Relaxed structures from a DFT study of gaseous GaF2(NH2); name: amidodifluorogallium

They can include metastable forms and fragments. An ion may have rearranged or come apart. Learned potentials proposed many of the starting structures.

The neutral form of GaF2(NH2) (2 F, 1 Ga, 2 H and 1 N atoms, singlet), relaxed in ωB97X-D3(BJ):
6
pbc="F F F"
Ga 0.634 -0.122 -0.408
F 0.889 -1.574 -1.339
F 1.94 1.033 -0.458
N -0.874 0.184 0.502
H -0.993 0.984 1.099
H -1.598 -0.505 0.604

The cation of GaF2(NH2) (2 F, 1 Ga, 2 H and 1 N atoms, charge +1, doublet), relaxed in ωB97X-D3(BJ):
6
pbc="F F F"
Ga 0.343 -0.493 0.819
F -0.578 0.02 2.15
F 1.616 -1.505 0.331
N -0.332 0.473 -0.793
H -1.076 1.179 -0.765
H 0.027 0.326 -1.742

The anion of GaF2(NH2) (2 F, 1 Ga, 2 H and 1 N atoms, charge -1, doublet), relaxed in ωB97X-D3(BJ):
6
pbc="F F F"
Ga 0.831 -0.37 0.076
F 0.84 -1.577 -1.308
F 1.92 1.029 -0.401
N -0.958 0.324 0.216
H -1.019 1.01 0.963
H -1.613 -0.415 0.453
